Relaxed structures from a DFT study of the W-terminated WC-type WC(0001) / fcc Rh(111) junction

They can include metastable forms and reference structures, such as a clean host or a free molecule. Learned potentials proposed many of the starting structures, and made any amorphous part.

The stack (C39Rh80W52), relaxed in r2SCAN under constraints:
171
Lattice="10.6258 0 0 -5.3129 9.2022 0 0 0 33" pbc="T T F"
W 1.635 0.472 6.5
W 9.4 1.18 6.5
W 6.539 1.888 6.5
W 3.678 2.595 6.5
W 0.817 3.303 6.5
W -2.043 4.011 6.5
W 5.722 4.719 6.5
W 2.861 5.427 6.5
W 0 6.135 6.5
W -2.861 6.843 6.5
W 4.904 7.551 6.5
W 2.043 8.258 6.5
W -0.817 8.966 6.5
C 0 0 7.912
C 7.765 0.708 7.912
C 4.904 1.416 7.912
C 2.043 2.124 7.912
C -0.817 2.831 7.912
C 6.948 3.539 7.912
C 4.087 4.247 7.912
C 1.226 4.955 7.912
C -1.635 5.663 7.912
C 6.13 6.371 7.912
C 3.269 7.079 7.912
C 0.409 7.786 7.912
C -2.452 8.494 7.912
W 1.635 0.472 9.324
W 9.4 1.18 9.324
W 6.539 1.888 9.324
W 3.678 2.595 9.324
W 0.817 3.303 9.324
W -2.043 4.011 9.324
W 5.722 4.719 9.324
W 2.861 5.427 9.324
W 0 6.135 9.324
W -2.861 6.843 9.324
W 4.904 7.551 9.324
W 2.043 8.258 9.324
W -0.817 8.966 9.324
C 7.765 0.708 10.744
C 4.908 1.423 10.74
C 2.045 2.125 10.739
C -0.813 2.825 10.74
C 6.952 3.538 10.738
C 4.085 4.249 10.739
C 1.225 4.954 10.739
C -1.631 5.661 10.731
C 6.127 6.369 10.731
C 3.261 7.079 10.74
C 0.407 7.792 10.738
C -2.452 8.499 10.731
C 5.309 9.199 10.738
W 1.631 0.466 12.148
W -2.026 4.007 12.15
W 5.729 4.719 12.148
W -0.004 6.142 12.149
W -2.861 6.843 12.138
W 4.892 7.538 12.149
W -0.823 8.983 12.15
W 9.401 1.167 12.16
W 6.55 1.895 12.161
W 3.684 2.602 12.156
W 0.82 3.296 12.156
W 2.852 5.429 12.156
W 2.031 8.264 12.16
C -1.629 5.676 13.541
C 6.138 6.359 13.541
C -2.467 8.494 13.541
C 7.765 0.707 13.615
C 4.922 1.446 13.59
C 2.049 2.101 13.573
C -0.8 2.801 13.59
C 6.996 3.562 13.563
C 4.104 4.264 13.572
C 1.203 4.962 13.573
C 3.234 7.079 13.589
C 0.364 7.817 13.564
C 5.309 9.149 13.563
W -2.861 6.844 14.929
W 1.583 0.415 14.958
W 9.441 1.096 14.973
W 6.59 1.964 14.975
W 3.677 2.643 14.961
W 0.858 3.281 14.96
W -1.929 4.069 14.957
W 5.798 4.705 14.959
W 2.821 5.402 14.961
W -0.026 6.208 14.959
W 4.898 7.423 14.956
W 1.952 8.263 14.974
W -0.925 9.037 14.957
Rh 7.559 3.741 17.142
Rh 2.451 3.779 17.133
Rh -1.594 5.983 17.066
Rh 6.381 6.18 17.064
Rh -0.071 8.224 17.144
Rh -2.748 8.376 17.064
Rh 5.175 8.576 17.141
Rh 3.805 1.418 17.182
Rh 1.129 1.6 17.193
Rh 4.998 3.724 17.194
Rh -0.266 3.79 17.182
Rh 1.228 6.016 17.194
Rh 3.818 6.135 17.179
Rh 6.397 1.374 17.339
Rh 9.019 1.567 17.333
Rh 2.561 8.404 17.337
Rh 2.46 2.234 19.444
Rh 1.111 4.548 19.444
Rh 3.788 4.56 19.443
Rh -2.86 6.847 19.409
Rh 5.084 2.223 19.47
Rh -0.212 2.28 19.468
Rh 7.707 2.271 19.515
Rh -1.587 4.554 19.456
Rh 6.403 4.581 19.454
Rh -0.217 6.8 19.453
Rh 2.486 6.84 19.469
Rh 5.143 6.891 19.456
Rh -1.511 9.097 19.458
Rh 1.132 9.084 19.517
Rh -4.141 9.16 19.454
Rh 3.833 9.187 19.515
Rh 1.128 1.484 21.669
Rh 3.779 1.473 21.67
Rh 6.431 1.472 21.693
Rh 9.092 1.491 21.692
Rh -0.207 3.786 21.67
Rh 2.453 3.78 21.658
Rh 5.104 3.781 21.669
Rh 7.756 3.786 21.684
Rh -1.536 6.079 21.677
Rh 1.128 6.076 21.67
Rh 3.788 6.082 21.67
Rh 6.44 6.086 21.677
Rh -2.855 8.378 21.677
Rh -0.202 8.37 21.686
Rh 2.464 8.379 21.694
Rh 5.12 8.388 21.685
Rh -0.205 0.713 23.857
Rh 2.452 0.713 23.857
Rh 5.108 0.713 23.857
Rh 7.765 0.713 23.857
Rh -1.533 3.014 23.857
Rh 1.124 3.014 23.857
Rh 3.78 3.014 23.857
Rh 6.437 3.014 23.857
Rh -2.861 5.314 23.857
Rh -0.205 5.314 23.857
Rh 2.452 5.314 23.857
Rh 5.108 5.314 23.857
Rh -4.189 7.615 23.857
Rh -1.533 7.615 23.857
Rh 1.124 7.615 23.857
Rh 3.78 7.615 23.857
Rh -0.205 2.247 26.066
Rh 2.452 2.247 26.066
Rh 5.108 2.247 26.066
Rh 7.765 2.247 26.066
Rh -1.533 4.547 26.066
Rh 1.124 4.547 26.066
Rh 3.78 4.547 26.066
Rh 6.437 4.547 26.066
Rh -2.861 6.848 26.066
Rh -0.205 6.848 26.066
Rh 2.452 6.848 26.066
Rh 5.108 6.848 26.066
Rh -4.189 9.149 26.066
Rh -1.533 9.149 26.066
Rh 1.124 9.149 26.066
Rh 3.78 9.149 26.066

The stack (C39Rh79W52), relaxed in r2SCAN under constraints:
170
Lattice="10.6258 0 0 -5.3129 9.2022 0 0 0 33" pbc="T T F"
W 1.635 0.472 6.5
W 9.4 1.18 6.5
W 6.539 1.888 6.5
W 3.678 2.595 6.5
W 0.817 3.303 6.5
W -2.043 4.011 6.5
W 5.722 4.719 6.5
W 2.861 5.427 6.5
W 0 6.135 6.5
W -2.861 6.843 6.5
W 4.904 7.551 6.5
W 2.043 8.258 6.5
W -0.817 8.966 6.5
C 0 0 7.912
C 7.765 0.708 7.912
C 4.904 1.416 7.912
C 2.043 2.124 7.912
C -0.817 2.831 7.912
C 6.948 3.539 7.912
C 4.087 4.247 7.912
C 1.226 4.955 7.912
C -1.635 5.663 7.912
C 6.13 6.371 7.912
C 3.269 7.079 7.912
C 0.409 7.786 7.912
C -2.452 8.494 7.912
W 1.635 0.472 9.324
W 9.4 1.18 9.324
W 6.539 1.888 9.324
W 3.678 2.595 9.324
W 0.817 3.303 9.324
W -2.043 4.011 9.324
W 5.722 4.719 9.324
W 2.861 5.427 9.324
W 0 6.135 9.324
W -2.861 6.843 9.324
W 4.904 7.551 9.324
W 2.043 8.258 9.324
W -0.817 8.966 9.324
C 0.004 0.008 10.741
C 7.767 0.707 10.74
C 4.912 1.412 10.738
C 2.042 2.12 10.741
C -0.819 2.832 10.744
C 6.952 3.538 10.737
C 4.088 4.244 10.726
C 1.218 4.948 10.735
C -1.64 5.664 10.74
C 6.132 6.378 10.73
C 3.266 7.08 10.729
C 0.406 7.782 10.739
C -2.451 8.502 10.744
W 3.689 2.589 12.144
W 5.724 4.728 12.134
W 2.854 5.418 12.132
W 4.899 7.561 12.141
W 2.038 8.25 12.149
W 1.641 0.48 12.174
W 9.4 1.182 12.163
W 6.55 1.884 12.158
W 0.815 3.293 12.16
W -2.049 4.016 12.159
W -0.013 6.125 12.156
W -2.864 6.86 12.154
W -0.808 8.965 12.164
C 4.097 4.252 13.52
C 6.11 6.403 13.539
C 3.254 7.057 13.529
C 0.001 0.008 13.579
C 7.766 0.685 13.589
C 4.941 1.415 13.57
C 2.071 2.117 13.593
C -0.823 2.837 13.606
C 6.936 3.557 13.553
C 1.224 4.932 13.551
C -1.675 5.687 13.592
C 0.398 7.742 13.583
C -2.425 8.534 13.605
W 3.771 2.63 14.924
W 5.702 4.78 14.92
W 2.866 5.381 14.914
W 4.823 7.559 14.934
W 2.015 8.165 14.947
W 1.648 0.51 15.029
W 9.402 1.173 14.967
W 6.601 1.921 14.981
W 0.853 3.276 14.982
W -2.105 4.042 14.97
W -0.021 6.015 14.965
W -2.946 6.944 14.951
W -0.728 8.986 14.985
Rh 4.179 4.307 17.013
Rh 5.754 6.504 17.041
Rh 3.066 6.828 17.039
Rh -2.129 8.803 17.017
Rh 5.148 1.736 17.072
Rh 2.625 2.162 17.102
Rh 6.836 4.041 17.09
Rh 1.53 4.702 17.064
Rh 0.227 7.177 17.111
Rh 4.575 8.941 17.129
Rh 7.028 0 17.213
Rh 8.354 2.054 17.183
Rh -0.938 4.272 17.216
Rh 0.233 2.025 17.25
Rh -2.289 6.327 17.252
Rh -3.666 7.398 19.31
Rh 0.338 0.485 19.413
Rh 5.581 0.491 19.407
Rh 8.315 0.504 19.403
Rh 2.937 0.564 19.413
Rh -1.033 2.806 19.431
Rh 4.236 2.816 19.367
Rh 6.881 2.76 19.413
Rh 1.594 2.875 19.426
Rh -2.391 5.029 19.447
Rh 2.948 5.148 19.359
Rh 5.595 5.072 19.369
Rh 0.292 5.183 19.416
Rh -1.079 7.422 19.391
Rh 1.647 7.446 19.371
Rh 4.326 7.401 19.376
Rh 1.621 1.289 21.62
Rh 4.272 1.281 21.611
Rh 6.926 1.258 21.612
Rh 9.601 1.269 21.617
Rh 0.285 3.597 21.621
Rh 2.942 3.594 21.605
Rh 5.596 3.57 21.604
Rh 8.251 3.556 21.621
Rh -1.048 5.885 21.618
Rh 1.624 5.896 21.6
Rh 4.284 5.878 21.598
Rh 6.93 5.873 21.595
Rh -2.37 8.187 21.601
Rh 0.284 8.174 21.607
Rh 2.96 8.177 21.598
Rh 5.619 8.171 21.604
Rh 0.291 2.046 23.791
Rh 2.947 2.046 23.791
Rh 5.604 2.046 23.791
Rh 8.26 2.046 23.791
Rh -1.037 4.347 23.791
Rh 1.619 4.347 23.791
Rh 4.276 4.347 23.791
Rh 6.932 4.347 23.791
Rh -2.366 6.647 23.791
Rh 0.291 6.647 23.791
Rh 2.947 6.647 23.791
Rh 5.604 6.647 23.791
Rh -3.694 8.948 23.791
Rh -1.037 8.948 23.791
Rh 1.619 8.948 23.791
Rh 4.276 8.948 23.791
Rh 0.291 0.512 25.999
Rh 2.947 0.512 25.999
Rh 5.604 0.512 25.999
Rh 8.26 0.512 25.999
Rh -1.037 2.813 25.999
Rh 1.619 2.813 25.999
Rh 4.276 2.813 25.999
Rh 6.932 2.813 25.999
Rh -2.366 5.113 25.999
Rh 0.291 5.113 25.999
Rh 2.947 5.113 25.999
Rh 5.604 5.113 25.999
Rh -3.694 7.414 25.999
Rh -1.037 7.414 25.999
Rh 1.619 7.414 25.999
Rh 4.276 7.414 25.999

One of the parted halves (C39W52), relaxed in r2SCAN with the first 39 atoms held:
91
Lattice="10.6258 0 0 -5.3129 9.2022 0 0 0 33" pbc="T T F"
W 1.635 0.472 6.5
W 9.4 1.18 6.5
W 6.539 1.888 6.5
W 3.678 2.595 6.5
W 0.817 3.303 6.5
W -2.043 4.011 6.5
W 5.722 4.719 6.5
W 2.861 5.427 6.5
W 0 6.135 6.5
W -2.861 6.843 6.5
W 4.904 7.551 6.5
W 2.043 8.258 6.5
W -0.817 8.966 6.5
C 0 0 7.912
C 7.765 0.708 7.912
C 4.904 1.416 7.912
C 2.043 2.124 7.912
C -0.817 2.831 7.912
C 6.948 3.539 7.912
C 4.087 4.247 7.912
C 1.226 4.955 7.912
C -1.635 5.663 7.912
C 6.13 6.371 7.912
C 3.269 7.079 7.912
C 0.409 7.786 7.912
C -2.452 8.494 7.912
W 1.635 0.472 9.324
W 9.4 1.18 9.324
W 6.539 1.888 9.324
W 3.678 2.595 9.324
W 0.817 3.303 9.324
W -2.043 4.011 9.324
W 5.722 4.719 9.324
W 2.861 5.427 9.324
W 0 6.135 9.324
W -2.861 6.843 9.324
W 4.904 7.551 9.324
W 2.043 8.258 9.324
W -0.817 8.966 9.324
C 0 0 10.741
C 7.765 0.708 10.741
C 4.904 1.416 10.741
C 2.043 2.124 10.741
C -0.818 2.832 10.741
C 6.947 3.54 10.741
C 4.087 4.248 10.741
C 1.226 4.955 10.741
C -1.635 5.663 10.741
C 6.13 6.371 10.741
C 3.269 7.079 10.741
C 0.408 7.787 10.741
C -2.452 8.495 10.741
W 1.635 0.472 12.154
W 9.4 1.18 12.154
W 6.539 1.888 12.154
W 3.678 2.596 12.154
W 0.817 3.303 12.154
W -2.044 4.011 12.154
W 5.721 4.719 12.154
W 2.861 5.427 12.154
W 0 6.135 12.154
W -2.861 6.843 12.154
W 4.904 7.551 12.154
W 2.043 8.258 12.154
W -0.818 8.966 12.154
C 0 -0.001 13.586
C 7.765 0.707 13.586
C 4.905 1.415 13.586
C 2.044 2.123 13.586
C -0.817 2.831 13.586
C 6.948 3.538 13.586
C 4.087 4.246 13.586
C 1.227 4.954 13.586
C -1.634 5.662 13.586
C 6.131 6.37 13.586
C 3.27 7.078 13.586
C 0.409 7.786 13.586
C -2.452 8.493 13.586
W 1.635 0.471 14.932
W 9.4 1.179 14.932
W 6.539 1.887 14.932
W 3.679 2.595 14.932
W 0.818 3.302 14.932
W -2.043 4.01 14.932
W 5.722 4.718 14.932
W 2.861 5.426 14.932
W 0.001 6.134 14.932
W -2.86 6.842 14.932
W 4.905 7.55 14.932
W 2.044 8.257 14.932
W -0.818 8.965 14.932

One of the parted halves (Rh80), relaxed in r2SCAN with the first 32 atoms held:
80
Lattice="10.6258 0 0 -5.3129 9.2022 0 0 0 33" pbc="T T F"
Rh 2.337 0.333 23.746
Rh 4.994 0.333 23.746
Rh 7.65 0.333 23.746
Rh 10.307 0.333 23.746
Rh 1.009 2.633 23.746
Rh 3.666 2.633 23.746
Rh 6.322 2.633 23.746
Rh 8.978 2.633 23.746
Rh -0.319 4.934 23.746
Rh 2.337 4.934 23.746
Rh 4.994 4.934 23.746
Rh 7.65 4.934 23.746
Rh -1.647 7.234 23.746
Rh 1.009 7.234 23.746
Rh 3.666 7.234 23.746
Rh 6.322 7.234 23.746
Rh -0.319 1.866 25.954
Rh 2.337 1.866 25.954
Rh 4.994 1.866 25.954
Rh 7.65 1.866 25.954
Rh -1.647 4.167 25.954
Rh 1.009 4.167 25.954
Rh 3.666 4.167 25.954
Rh 6.322 4.167 25.954
Rh -2.975 6.468 25.954
Rh -0.319 6.468 25.954
Rh 2.337 6.468 25.954
Rh 4.994 6.468 25.954
Rh -4.304 8.768 25.954
Rh -1.647 8.768 25.954
Rh 1.009 8.768 25.954
Rh 3.666 8.768 25.954
Rh 2.334 0.334 17.172
Rh 4.991 0.334 17.172
Rh 7.647 0.333 17.173
Rh 10.304 0.333 17.172
Rh 1.006 2.634 17.172
Rh 3.663 2.633 17.172
Rh 6.319 2.634 17.172
Rh 8.975 2.634 17.171
Rh -0.323 4.934 17.171
Rh 2.334 4.935 17.172
Rh 4.991 4.934 17.172
Rh 7.648 4.935 17.171
Rh -1.651 7.235 17.171
Rh 1.006 7.235 17.173
Rh 3.662 7.235 17.172
Rh 6.32 7.235 17.172
Rh -0.319 1.867 19.342
Rh 2.338 1.867 19.343
Rh 4.994 1.866 19.341
Rh 7.651 1.867 19.343
Rh -1.647 4.167 19.343
Rh 1.01 4.167 19.342
Rh 3.666 4.167 19.344
Rh 6.322 4.167 19.342
Rh -2.975 6.468 19.341
Rh -0.318 6.468 19.342
Rh 2.338 6.468 19.343
Rh 4.994 6.467 19.342
Rh -4.304 8.768 19.342
Rh -1.647 8.768 19.344
Rh 1.01 8.768 19.342
Rh 3.666 8.768 19.344
Rh 1.009 1.1 21.546
Rh 3.666 1.1 21.547
Rh 6.322 1.1 21.547
Rh 8.978 1.1 21.546
Rh -0.319 3.4 21.546
Rh 2.338 3.4 21.547
Rh 4.994 3.4 21.546
Rh 7.65 3.4 21.546
Rh -1.647 5.701 21.546
Rh 1.009 5.701 21.547
Rh 3.665 5.701 21.547
Rh 6.322 5.701 21.546
Rh -2.976 8.001 21.546
Rh -0.319 8.001 21.547
Rh 2.337 8.001 21.547
Rh 4.994 8.001 21.546
